Relaxed point defects in YB3C3 (Pm-3n)

Each is one defect in a periodic cell, named by the atoms that it adds and removes. Nearby atoms may have rearranged, and its site needn't be the most stable one. Unless it was free, the lattice is the bulk crystal's, which may come from another functional.

One interstitial Y atom (B48C48Y17, charge +2, atomic moments summing to 0.8 μB), loosely relaxed in r2SCAN:
113
Lattice="9.603 0 0 0 9.603 0 0 0 9.603" pbc="T T T"
C 8.344 2.491 0.001
Y 4.871 4.771 -0.001
Y 9.587 4.81 0.014
C 8.411 7.257 0.013
B 7.085 8.37 0.007
B 2.443 5.843 0.056
C 3.757 6.889 0.088
C 1.225 6.99 0.096
Y 8.747 0.289 0.317
B 2.609 7.806 0.347
B 4.812 2.425 1.211
B 9.593 2.443 1.21
C 2.426 4.709 1.246
C 7.221 4.839 1.211
B 9.589 7.186 1.232
B 4.867 7.115 1.276
C 6.977 9.536 1.32
C 2.563 9.095 1.352
Y 2.434 2.257 2.314
B 1.208 9.491 2.35
C 0.008 1.182 2.374
C 4.747 1.192 2.358
C 4.857 3.582 2.42
C 9.592 3.586 2.409
B 3.627 4.74 2.415
B 1.202 4.753 2.405
B 6.035 4.79 2.428
B 8.408 4.795 2.41
C 9.597 5.979 2.428
Y 7.189 7.136 2.447
B 3.664 9.467 2.435
Y 7.149 2.44 2.469
C 4.841 5.949 2.47
C 4.849 8.321 2.501
C 9.553 8.395 2.457
B 5.924 9.567 2.463
B 8.321 9.566 2.528
Y 2.415 7.023 2.648
C 2.403 0.022 3.565
B 0.019 2.386 3.583
B 4.797 2.392 3.6
C 2.399 4.784 3.607
C 7.227 4.8 3.616
B 9.594 7.187 3.628
C 7.165 0.017 3.656
B 4.837 7.162 3.674
B 2.427 1.228 4.745
B 2.403 3.629 4.733
B 7.22 1.198 4.827
C 1.21 2.415 4.764
C 3.611 2.423 4.756
C 6.03 2.419 4.768
C 8.41 2.388 4.779
B 7.229 3.611 4.78
Y 4.834 4.802 4.793
Y 9.601 4.812 4.8
B 2.409 5.986 4.84
B 7.229 6.004 4.834
C 1.216 7.213 4.807
C 3.614 7.178 4.834
C 6.027 7.201 4.85
C 8.425 7.208 4.835
B 2.422 8.397 4.784
B 7.218 8.39 4.825
Y 0.018 9.589 4.8
Y 4.838 9.598 4.812
B 4.845 2.44 5.939
C 2.472 9.598 5.906
B 9.586 2.421 5.955
C 7.238 4.801 5.997
C 2.403 4.854 5.992
B 0.049 7.232 6.019
B 4.815 7.216 6.012
C 7.242 9.556 6.025
Y 2.412 2.649 6.946
B 1.33 0.184 7.057
B 3.708 0.168 7.101
C 9.576 1.225 7.127
C 4.936 1.269 7.095
Y 7.209 2.449 7.093
C 4.809 3.647 7.15
B 6.018 0.021 7.201
B 8.421 0.013 7.229
C 0.008 3.625 7.186
B 1.196 4.849 7.213
B 3.632 4.845 7.189
B 6.027 4.821 7.179
B 8.412 4.822 7.199
C 4.85 6.019 7.177
C 9.592 6.035 7.215
Y 2.519 7.231 7.216
Y 7.212 7.195 7.18
C 0.126 8.44 7.235
C 4.773 8.429 7.265
C 2.599 0.633 8.083
B 4.822 2.457 8.332
C 7.102 0.069 8.412
B 9.601 2.397 8.375
C 2.411 4.786 8.375
C 7.21 4.834 8.391
B 0.033 7.192 8.436
B 4.844 7.157 8.407
B 2.492 1.648 9.243
Y 1.234 9.25 9.259
B 6.975 1.402 9.521
C 5.966 2.53 9.54
C 1.157 2.422 9.56
C 3.687 2.53 9.577
B 2.426 3.639 9.575
B 7.199 3.675 9.596
B 7.224 6.02 9.597
C 6.015 7.196 9.599
Y 4.551 9.556 9.559

One interstitial B atom (B49C48Y16, charge +1), loosely relaxed in r2SCAN:
113
Lattice="9.603 0 0 0 9.603 0 0 0 9.603" pbc="T T T"
B 2.393 5.923 0.02
C 1.152 7.093 0.018
C 3.651 7.076 0.021
C 8.389 7.211 0.014
B 2.346 0.234 0.268
B 2.409 7.955 0.277
B 0 2.421 1.171
B 4.782 2.43 1.161
C 2.399 4.792 1.238
C 7.195 4.808 1.19
B 4.808 7.179 1.225
B 9.581 7.186 1.226
C 7.187 9.589 1.198
C 2.474 8.988 1.415
C 0.069 1.166 2.306
C 4.706 1.164 2.297
Y 2.409 2.308 2.282
Y 7.188 2.411 2.405
C 4.841 3.579 2.418
C 9.552 3.582 2.411
B 1.166 4.748 2.403
B 3.619 4.753 2.395
B 6.008 4.793 2.409
B 8.376 4.793 2.411
C 4.809 5.98 2.413
C 9.57 5.98 2.417
Y 7.188 7.193 2.433
B 1.173 9.498 2.441
B 6.005 9.598 2.404
B 8.391 9.602 2.398
C 4.867 8.372 2.497
C 9.554 8.383 2.454
B 3.619 9.461 2.453
Y 2.381 6.965 2.605
C 2.361 0.035 3.631
C 7.196 0.042 3.592
B 0.014 2.378 3.573
B 4.778 2.376 3.582
C 2.382 4.756 3.607
C 7.183 4.8 3.609
B 4.827 7.184 3.644
B 9.571 7.189 3.627
Y 4.798 0.007 4.814
Y 9.585 0.002 4.809
B 2.388 1.209 4.785
B 7.196 1.193 4.802
C 1.186 2.417 4.781
C 3.597 2.401 4.781
C 5.99 2.367 4.775
C 8.394 2.368 4.776
B 2.393 3.601 4.758
B 7.193 3.584 4.778
Y 4.823 4.784 4.796
Y 9.573 4.781 4.799
B 2.394 5.969 4.845
B 7.198 6.005 4.818
C 1.19 7.193 4.823
C 3.59 7.18 4.824
C 6.003 7.22 4.83
C 8.387 7.216 4.819
B 2.387 8.401 4.825
B 7.191 8.417 4.797
B 4.804 2.406 5.982
B 9.571 2.409 5.971
C 2.403 4.805 5.996
C 7.213 4.798 5.977
B 4.784 7.21 6.014
B 9.591 7.215 6.005
C 2.415 9.598 6.015
C 7.183 9.59 6.007
Y 2.383 2.514 7.027
C 4.84 3.63 7.144
B 3.591 0.049 7.213
B 5.977 0.005 7.205
B 8.38 0.008 7.191
B 1.171 0.077 7.21
C 4.78 1.221 7.197
C 9.557 1.223 7.153
Y 7.199 2.416 7.181
C 9.572 3.625 7.172
B 1.171 4.836 7.191
B 3.611 4.832 7.187
B 6.018 4.811 7.166
B 8.378 4.809 7.178
C 4.833 6.013 7.181
C 9.545 6.019 7.175
Y 2.382 7.231 7.214
Y 7.196 7.197 7.175
C 0.037 8.421 7.256
C 4.737 8.421 7.25
C 2.377 4.866 8.347
C 7.182 0.002 8.392
C 2.304 0.333 8.377
B 4.81 2.466 8.352
B 9.581 2.45 8.368
C 7.191 4.798 8.398
B 4.802 7.183 8.391
B 9.594 7.19 8.404
B 2.429 1.709 9.374
C 1.133 2.612 9.545
C 3.66 2.663 9.523
Y 4.908 0.002 9.601
B 7.18 1.217 9.592
C 5.998 2.384 9.576
C 8.387 2.383 9.595
B 7.195 3.597 9.599
B 2.397 3.747 9.56
Y 4.851 4.818 9.57
Y 9.543 4.806 9.595
B 7.193 6.014 9.596
C 5.997 7.223 9.59
B 7.186 8.389 9.601
Y 9.413 9.601 9.575

C in place of one Y atom (B48C49Y15, charge -3), loosely relaxed in r2SCAN:
112
Lattice="9.603 0 0 0 9.603 0 0 0 9.603" pbc="T T T"
B 2.32 1.17 0.005
C 1.222 2.441 0.032
C 3.579 2.355 0.004
C 8.444 2.407 0.013
C 5.862 2.707 0.015
B 2.4 3.619 0.013
B 7.18 3.6 0.007
Y 0.006 4.844 0.011
Y 4.749 4.849 0.02
B 7.188 5.935 0.02
B 2.38 6.024 0.006
C 1.185 7.227 0
C 3.562 7.239 0.013
Y 4.746 0.149 0.057
B 7.977 0.919 0.137
C 5.936 7.052 0.079
B 7.053 8.242 0.077
C 2.373 0.016 1.222
B 0.038 2.389 1.224
B 4.794 2.474 1.209
C 2.409 4.825 1.208
C 7.22 4.771 1.234
B 4.763 7.179 1.223
B 9.569 7.271 1.154
C 7.283 9.569 1.232
B 1.171 0.007 2.341
Y 7.192 2.364 2.293
Y 2.343 7.261 2.34
B 3.607 0.005 2.398
B 6.044 0.003 2.402
C 4.83 1.204 2.407
C 9.588 1.223 2.403
Y 2.385 2.374 2.371
C 0.024 3.614 2.417
B 1.199 4.81 2.409
B 3.577 4.821 2.436
B 5.997 4.79 2.414
B 8.408 4.801 2.415
C 4.775 5.989 2.429
C 9.583 6.01 2.4
Y 7.238 7.206 2.415
C 0.02 8.384 2.408
C 4.828 8.405 2.399
B 8.458 9.582 2.384
C 4.76 3.61 2.458
B 0.007 2.421 3.598
B 4.808 2.391 3.61
C 2.389 4.804 3.608
C 7.197 4.801 3.614
B 0.009 7.207 3.602
B 4.8 7.196 3.597
C 2.422 9.601 3.593
C 7.208 9.596 3.637
Y 0.041 0.035 4.725
C 1.23 2.452 4.747
B 2.418 1.201 4.793
B 7.219 1.211 4.83
C 3.616 2.366 4.823
C 6.011 2.41 4.794
C 8.422 2.407 4.821
B 2.413 3.61 4.79
B 7.208 3.596 4.814
Y 0.009 4.816 4.804
Y 4.792 4.78 4.812
B 2.401 6.006 4.784
B 7.2 6 4.806
C 1.208 7.208 4.782
C 3.6 7.169 4.779
C 6.005 7.214 4.813
C 8.406 7.202 4.811
B 2.415 8.399 4.794
B 7.219 8.416 4.84
Y 4.805 9.572 4.802
C 2.414 0.009 5.976
B 0.062 2.446 5.97
B 4.823 2.375 6.009
C 2.4 4.823 5.994
C 7.206 4.805 6
B 0.026 7.224 5.986
B 4.77 7.167 5.99
C 7.256 0.031 6.059
C 0.193 1.318 7.132
C 4.721 8.349 7.147
B 1.236 0.026 7.226
B 8.713 0.109 7.162
C 4.815 1.182 7.227
Y 2.406 2.392 7.222
C 0.015 3.638 7.199
C 4.793 3.59 7.17
B 1.204 4.823 7.206
B 3.583 4.802 7.19
B 6.011 4.766 7.21
B 8.421 4.8 7.196
C 0.004 6.021 7.193
C 4.771 5.977 7.206
Y 7.289 7.136 7.2
C 0.079 8.391 7.175
B 5.944 9.447 7.198
B 3.584 9.599 7.208
Y 7.257 2.313 7.294
Y 2.343 7.26 7.256
C 2.395 0.006 8.391
B 0.06 2.404 8.4
B 4.811 2.451 8.415
C 2.397 4.801 8.409
C 7.209 4.766 8.393
B 4.769 7.188 8.415
B 9.591 7.29 8.431
C 8.005 0.215 8.468
C 6.768 9.192 8.468
C 8.344 7.182 9.59
B 2.333 8.454 9.6

C in place of one Y atom (B48C49Y15, charge -5), loosely relaxed in r2SCAN:
112
Lattice="9.603 0 0 0 9.603 0 0 0 9.603" pbc="T T T"
B 7.597 0.847 0.008
B 2.321 1.155 0.007
C 8.34 2.312 0.035
C 1.186 2.384 0.003
C 3.543 2.37 0.02
B 2.397 3.599 0.004
Y 0 4.743 0.011
B 7.239 5.943 0.008
B 2.418 6.006 0.011
C 1.256 7.195 0.01
C 3.625 7.258 0.017
B 2.373 8.441 0.003
Y 4.811 0.206 0.055
C 8.491 7.008 0.087
B 7.454 8.249 0.076
C 2.372 0.002 1.235
B 9.579 2.323 1.181
B 4.78 2.534 1.181
C 2.418 4.804 1.204
C 7.208 4.772 1.235
B 0.056 7.175 1.212
B 4.841 7.262 1.189
C 7.252 9.462 1.28
Y 7.188 2.294 2.251
Y 2.352 2.352 2.346
Y 2.388 7.262 2.347
B 3.602 0.012 2.393
C 4.838 1.207 2.397
C 9.588 1.194 2.402
C 0.003 3.584 2.408
B 1.216 4.788 2.422
B 3.6 4.813 2.41
B 6.009 4.785 2.409
B 8.413 4.779 2.414
C 0.04 5.966 2.441
C 4.823 6.016 2.373
Y 7.287 7.19 2.424
C 0.03 8.352 2.419
C 4.808 8.409 2.427
B 1.164 9.585 2.355
B 6.035 9.569 2.42
B 8.466 9.558 2.377
C 4.769 3.619 2.471
C 7.211 0.01 3.641
B 4.804 2.401 3.599
B 9.589 2.387 3.602
C 2.409 4.8 3.601
C 7.203 4.798 3.614
B 0.038 7.18 3.613
B 4.813 7.205 3.592
C 2.412 9.6 3.598
Y 4.803 0.014 4.805
B 2.399 1.194 4.795
B 7.21 1.188 4.84
C 1.197 2.412 4.791
C 3.58 2.398 4.762
C 5.995 2.408 4.808
C 8.404 2.39 4.818
B 2.405 3.595 4.777
B 7.199 3.592 4.804
Y 0 4.778 4.813
Y 4.811 4.812 4.804
B 2.411 5.995 4.787
B 7.217 6.013 4.82
C 1.232 7.176 4.765
C 3.617 7.185 4.801
C 6.008 7.215 4.796
C 8.428 7.189 4.822
B 2.402 8.393 4.791
B 7.202 8.408 4.827
Y 9.591 9.597 4.789
B 4.744 2.438 5.962
B 9.601 2.383 6.007
C 2.403 4.8 5.987
C 7.21 4.828 5.988
B 0.065 7.162 5.979
B 4.816 7.22 6.001
C 2.384 9.589 5.979
C 7.218 9.56 6.045
C 4.671 1.269 7.106
C 4.765 3.651 7.138
B 3.573 0.018 7.197
B 5.885 0.132 7.196
C 0.059 1.207 7.2
Y 2.341 2.355 7.244
C 9.592 3.578 7.227
B 1.209 4.78 7.2
B 3.591 4.825 7.178
B 6.013 4.839 7.191
B 8.415 4.812 7.191
C 0.032 5.959 7.167
C 4.808 6.029 7.196
C 0.163 8.282 7.186
C 4.782 8.428 7.203
B 1.22 9.573 7.248
Y 7.179 2.442 7.273
Y 2.412 7.24 7.253
Y 7.299 7.393 7.271
B 8.712 9.505 7.311
C 6.689 0.525 8.418
B 9.58 2.31 8.44
B 4.749 2.533 8.394
C 2.408 4.794 8.403
C 7.228 4.807 8.384
B 0.068 7.175 8.436
B 4.835 7.271 8.4
C 2.399 9.597 8.391
C 7.9 9.308 8.589
C 5.779 2.848 9.588
B 7.153 3.611 9.601
Y 4.796 4.985 9.583
C 6.067 7.222 9.56

C in place of one Y atom (B48C49Y15, charge -7), loosely relaxed in r2SCAN:
112
Lattice="9.603 0 0 0 9.603 0 0 0 9.603" pbc="T T T"
C 6.014 2.362 0.006
C 3.638 2.461 0.027
B 7.209 3.56 0.032
Y 4.836 4.722 0.019
B 7.207 5.959 0.048
C 3.75 6.89 0.002
C 8.361 7.133 0.036
C 0.188 0.117 0.062
B 1.626 8.964 0.072
Y 9.59 4.621 0.222
B 0.126 1.645 0.622
B 0.037 7.179 1.145
B 4.832 2.391 1.217
C 7.199 4.748 1.213
C 2.381 4.814 1.211
B 4.855 7.114 1.192
C 7.274 9.585 1.171
C 2.445 0.149 1.263
B 8.957 9.519 1.463
Y 2.445 7.318 2.142
Y 2.244 2.48 2.243
C 0.159 1.25 2.305
Y 7.518 2.136 2.307
C 0.145 8.345 2.317
B 1.254 0.029 2.404
B 3.652 0.035 2.414
B 6.067 0.008 2.388
C 4.849 1.202 2.394
C 4.82 3.612 2.424
B 3.608 4.813 2.404
B 6.033 4.777 2.425
C 4.866 5.979 2.403
C 9.589 6.005 2.358
Y 7.379 7.466 2.415
C 4.822 8.393 2.384
B 1.188 4.831 2.485
B 8.377 4.803 2.497
C 9.585 3.744 2.724
B 0.03 2.408 3.574
B 4.84 2.414 3.587
C 2.408 4.842 3.61
C 7.152 4.838 3.649
B 0.046 7.211 3.591
B 4.835 7.185 3.578
C 2.404 9.564 3.601
C 6.989 0.004 3.707
C 8.394 2.366 4.748
B 2.461 1.169 4.767
B 7.157 1.185 4.81
C 1.21 2.375 4.798
C 3.616 2.406 4.75
B 2.408 3.596 4.783
B 7.219 3.597 4.79
Y 4.801 4.811 4.784
B 2.421 6.023 4.814
B 7.197 6.032 4.819
C 3.64 7.145 4.755
C 1.195 7.229 4.833
C 8.425 7.201 4.78
B 2.463 8.38 4.786
B 7.157 8.425 4.819
Y 0.004 9.591 4.774
Y 4.8 9.594 4.781
C 5.999 2.438 4.861
Y 0.022 4.846 4.884
C 5.998 7.227 4.856
C 2.631 9.574 5.881
B 4.773 2.414 6.011
B 9.555 2.381 5.956
C 2.428 4.8 5.982
C 7.264 4.807 6.005
B 4.777 7.19 6.01
B 9.595 7.234 6.029
C 7.222 9.585 6.013
Y 2.217 2.159 7.106
C 0.012 3.615 7.148
B 3.554 0.01 7.188
C 4.763 1.202 7.201
C 9.416 1.275 7.224
Y 7.149 2.364 7.25
C 4.803 3.604 7.22
B 1.217 4.815 7.206
B 3.596 4.813 7.199
B 6.027 4.782 7.185
B 8.424 4.802 7.221
C 0.014 6.015 7.228
C 4.844 5.971 7.156
C 4.737 8.38 7.212
B 5.932 9.573 7.202
Y 7.218 7.19 7.292
C 9.454 8.352 7.329
B 8.315 9.6 7.261
Y 2.227 7.536 7.372
B 0.465 0.053 8.064
B 9.556 2.431 8.344
C 2.367 0.137 8.384
B 4.788 2.386 8.411
C 2.403 4.836 8.378
C 7.211 4.766 8.416
B 4.795 7.11 8.396
C 7.101 9.577 8.365
B 9.541 7.17 8.473
C 1.291 2.456 9.42
B 7.183 1.145 9.538
C 8.374 2.329 9.525
B 2.423 3.662 9.542
B 2.448 1.286 9.564
B 2.407 6.034 9.563
C 1.228 7.249 9.588
C 6.019 7.243 9.597
B 7.234 8.408 9.578
Y 4.628 9.388 9.596

C in place of one Y atom (B48C49Y15, charge -4, atomic moments summing to 0.7 μB), loosely relaxed in r2SCAN:
112
Lattice="9.603 0 0 0 9.603 0 0 0 9.603" pbc="T T T"
Y 4.806 0.158 0.05
B 2.338 1.168 0.002
C 3.59 2.346 0.006
C 1.235 2.427 0.025
C 5.869 2.725 0.014
B 2.406 3.608 0.007
B 7.191 3.606 0.012
Y 0.006 4.835 0.015
Y 4.746 4.848 0.01
B 7.181 5.924 0.021
B 2.379 6.025 0.009
C 3.557 7.242 0.019
C 8.347 7.164 0
B 7.047 8.204 0.047
B 7.927 0.974 0.119
C 8.459 2.451 0.066
C 5.923 7.027 0.076
C 2.382 0.014 1.225
B 0.045 2.404 1.225
B 4.799 2.48 1.204
C 2.409 4.819 1.206
C 7.219 4.776 1.246
B 4.757 7.173 1.229
B 9.568 7.263 1.158
C 7.255 9.584 1.216
B 1.169 0.005 2.338
Y 7.203 2.371 2.284
Y 2.338 7.266 2.34
B 3.611 0.006 2.396
B 6.037 0.008 2.408
C 4.835 1.206 2.414
C 9.593 1.224 2.4
Y 2.386 2.362 2.36
C 0.04 3.622 2.436
B 1.211 4.812 2.419
B 3.578 4.817 2.436
B 5.992 4.799 2.417
B 8.412 4.798 2.417
C 4.762 5.991 2.433
C 9.592 6.009 2.402
Y 7.223 7.215 2.401
C 0.006 8.389 2.399
C 4.827 8.403 2.4
B 8.448 9.59 2.365
C 4.757 3.61 2.457
B 0.012 2.418 3.601
B 4.81 2.392 3.611
C 2.395 4.805 3.612
C 7.192 4.803 3.613
B 0.003 7.211 3.599
B 4.797 7.198 3.6
C 2.42 9.6 3.592
C 7.213 9.599 3.628
Y 0.023 0.035 4.734
C 1.234 2.44 4.749
B 2.42 1.2 4.795
B 7.214 1.213 4.826
C 3.618 2.368 4.826
C 6.011 2.415 4.798
C 8.427 2.408 4.822
B 2.413 3.606 4.789
B 7.214 3.595 4.816
Y 0.01 4.811 4.803
Y 4.795 4.778 4.814
B 2.4 6.011 4.784
B 7.196 5.997 4.801
C 1.205 7.213 4.777
C 3.595 7.176 4.78
C 6.001 7.212 4.812
C 8.405 7.194 4.804
B 2.41 8.404 4.793
B 7.219 8.416 4.831
Y 4.814 9.578 4.816
C 2.412 0.009 5.98
C 7.243 0.026 6.041
B 0.067 2.445 5.974
B 4.828 2.375 6.017
C 2.396 4.823 5.991
C 7.212 4.797 5.998
B 0.026 7.226 5.985
B 4.761 7.165 5.988
C 0.194 1.319 7.141
C 4.704 8.341 7.149
B 1.229 0.023 7.231
B 8.712 0.115 7.189
C 4.833 1.176 7.226
Y 2.423 2.377 7.225
C 0.023 3.636 7.205
C 4.782 3.593 7.173
B 1.208 4.82 7.206
B 3.585 4.802 7.183
B 6.005 4.773 7.208
B 8.423 4.795 7.197
C 0.009 6.018 7.187
C 4.78 5.974 7.195
Y 7.286 7.141 7.182
C 0.066 8.39 7.178
B 5.928 9.439 7.201
B 3.591 9.596 7.212
Y 7.281 2.308 7.317
Y 2.339 7.265 7.258
C 2.397 -0.001 8.388
B 0.071 2.405 8.417
B 4.816 2.459 8.416
C 2.402 4.802 8.41
C 7.209 4.771 8.388
B 4.769 7.184 8.415
B 9.582 7.289 8.435
C 6.783 9.101 8.435
C 7.949 0.286 8.46
C 1.182 7.228 9.6
B 2.337 8.452 9.602

C in place of one B atom (B47C49Y16, charge +1), relaxed in r2SCAN:
112
Lattice="9.603 0 0 0 9.603 0 0 0 9.603" pbc="T T T"
B 2.372 1.199 0.018
B 7.198 1.2 0.002
C 3.594 2.38 0.028
C 8.408 2.37 0.018
B 7.204 3.599 0.002
B 7.207 6.005 0.003
C 3.595 7.213 0.032
C 8.408 7.221 0.019
B 2.372 8.401 0.015
B 7.199 8.4 0
C 2.328 0.003 1.246
C 7.211 0.005 1.204
B 0.026 2.381 1.198
B 4.803 2.398 1.198
C 2.398 4.807 1.202
C 7.207 4.808 1.197
B 0.025 7.219 1.196
B 4.804 7.203 1.199
C 1.2 0 2.398
B 6.002 -0.001 2.399
B 8.393 0 2.4
C 0.073 1.153 2.395
C 4.792 1.195 2.392
Y 2.446 2.446 2.4
Y 7.186 2.415 2.4
C 4.813 3.6 2.405
C 9.592 3.584 2.404
B 1.192 4.798 2.4
B 3.608 4.803 2.398
B 6.004 4.8 2.399
B 8.402 4.802 2.398
C 4.8 6.002 2.394
C 9.583 6.019 2.393
Y 2.44 7.151 2.398
Y 7.184 7.187 2.401
C 0.08 8.448 2.402
C 4.805 8.408 2.406
B 3.609 9.602 2.4
B 0.027 2.385 3.6
B 4.805 2.398 3.602
C 2.388 4.797 3.595
C 7.195 4.796 3.6
B 0.027 7.221 3.6
B 4.803 7.206 3.601
C 2.318 9.6 3.554
C 7.199 9.596 3.594
Y 9.563 0.001 4.85
B 2.377 1.202 4.784
B 7.2 1.199 4.799
C 1.199 2.424 4.812
C 3.595 2.381 4.78
C 6.002 2.411 4.799
C 8.408 2.368 4.789
B 2.399 3.606 4.8
B 7.205 3.598 4.793
Y 0.001 4.8 4.802
Y 4.806 4.804 4.806
B 2.402 5.999 4.805
B 7.208 6.004 4.795
C 1.2 7.191 4.81
C 3.595 7.211 4.781
C 6.002 7.202 4.798
C 8.407 7.222 4.791
B 2.372 8.401 4.78
B 7.199 8.401 4.796
Y 4.818 9.6 4.815
C 2.419 0.004 5.982
C 7.203 0.004 6
B 4.796 2.394 5.996
B 9.601 2.402 6.003
C 2.417 4.805 6.001
C 7.214 4.807 5.996
B 4.796 7.207 5.997
B 9.6 7.197 6.002
B 3.599 0 7.199
B 5.999 -0.001 7.201
B 8.394 -0.001 7.199
C 0 1.195 7.194
C 4.795 1.201 7.194
Y 2.401 2.403 7.202
Y 7.196 2.408 7.198
C 4.801 3.597 7.207
C 9.597 3.602 7.206
B 1.2 4.799 7.2
B 3.602 4.802 7.199
B 6.001 4.801 7.201
B 8.4 4.803 7.199
C 4.787 6.005 7.193
C 9.586 6 7.195
Y 2.4 7.2 7.201
Y 7.197 7.195 7.198
C 0.013 8.405 7.206
C 4.808 8.401 7.207
B 1.208 9.601 7.204
B 4.798 2.396 8.403
B 9.602 2.403 8.396
C 2.405 4.796 8.399
C 7.202 4.795 8.404
B 0.001 7.199 8.396
B 4.798 7.208 8.404
C 2.411 9.598 8.418
C 7.189 9.597 8.402
C 1.2 2.422 9.579
C 6.001 2.41 9.592
B 2.401 3.606 9.598
Y 4.806 4.804 9.593
Y 9.602 4.799 9.598
B 2.403 5.998 9.598
C 1.201 7.189 9.577
C 6.002 7.202 9.59
Y 4.817 9.601 9.587
Y 9.557 9.602 9.556

Y in place of one C atom (B48C47Y17, charge +1), loosely relaxed in r2SCAN:
112
Lattice="9.603 0 0 0 9.603 0 0 0 9.603" pbc="T T T"
B 7.261 1.23 0.001
C 8.464 2.52 0.006
B 7.198 3.632 0
B 2.411 3.696 -0.001
Y 4.807 4.785 0.002
B 7.191 5.93 0.003
B 2.39 5.999 0
C 3.628 7.139 0.005
C 8.374 7.058 0.013
Y 9.289 9.091 0.008
C 7.229 0.006 1.202
B 4.738 2.375 1.22
C 2.383 4.822 1.215
C 7.18 4.79 1.228
B 0.016 7.112 1.236
B 4.802 7.171 1.215
C 2.558 9.494 1.211
B 9.377 2.575 1.513
B 1.216 0.026 2.341
C 9.576 1.239 2.346
B 6.027 0 2.418
B 8.412 0.019 2.408
C 4.788 1.204 2.401
C 4.755 3.601 2.403
B 3.587 4.833 2.404
B 5.961 4.811 2.408
B 8.352 4.84 2.439
B 1.203 4.865 2.444
C 4.776 6.006 2.411
C 9.593 6.019 2.421
Y 2.45 7.267 2.414
C 0.01 8.407 2.404
C 4.856 8.387 2.425
B 3.638 9.585 2.415
Y 7.042 2.435 2.461
Y 2.339 2.568 2.5
Y 7.188 7.172 2.467
C 9.526 3.696 2.57
C 2.377 0.029 3.593
C 7.212 0.005 3.606
B 4.764 2.404 3.606
B 9.566 2.439 3.649
C 2.404 4.846 3.617
C 7.141 4.834 3.613
B 0.005 7.233 3.609
B 4.816 7.218 3.615
Y 0.005 0.021 4.814
Y 4.775 0.001 4.803
B 2.382 1.2 4.799
B 7.187 1.201 4.8
C 1.188 2.44 4.793
C 3.585 2.398 4.811
C 5.981 2.433 4.785
C 8.369 2.391 4.814
B 2.386 3.64 4.802
B 7.177 3.633 4.802
Y 4.783 4.833 4.797
Y 9.545 4.87 4.794
B 2.405 6.037 4.802
B 7.159 6.02 4.803
C 1.197 7.229 4.798
C 3.599 7.248 4.802
C 6.001 7.217 4.796
C 8.391 7.218 4.808
B 2.37 8.438 4.799
B 7.204 8.422 4.8
C 2.382 0.042 6.009
C 7.209 0.027 5.999
B 4.767 2.407 5.986
B 9.569 2.448 5.956
C 7.147 4.839 5.989
C 2.407 4.855 5.987
B 0.008 7.229 5.999
B 4.814 7.213 5.984
C 9.531 3.706 7.025
Y 7.031 2.438 7.147
Y 2.355 2.556 7.098
Y 7.195 7.178 7.133
B 8.41 0.021 7.197
C 4.795 1.201 7.188
C 9.576 1.231 7.248
C 4.76 3.6 7.207
B 3.588 4.83 7.191
B 5.961 4.815 7.197
B 8.352 4.84 7.16
B 1.204 4.871 7.155
C 4.778 6.009 7.177
C 9.591 6.024 7.18
Y 2.46 7.269 7.181
C 0.014 8.413 7.201
C 4.858 8.388 7.18
B 3.642 9.589 7.176
B 6.027 9.599 7.187
B 1.215 0.025 7.268
B 9.396 2.575 8.067
B 4.745 2.376 8.376
C 2.381 4.814 8.387
C 7.176 4.785 8.377
B 0.019 7.124 8.36
B 4.805 7.176 8.382
C 2.564 9.491 8.386
C 7.232 9.58 8.403
B 3.061 0.774 9.6
Y 1.092 1.509 9.59
C 3.438 2.36 9.601
C 5.967 2.393 9.599
Y 0.091 4.665 9.578
C 6 7.138 9.591
C 1.199 7.168 9.59
B 2.458 8.325 9.597
B 7.169 8.271 9.601
Y 5.12 9.463 9.599
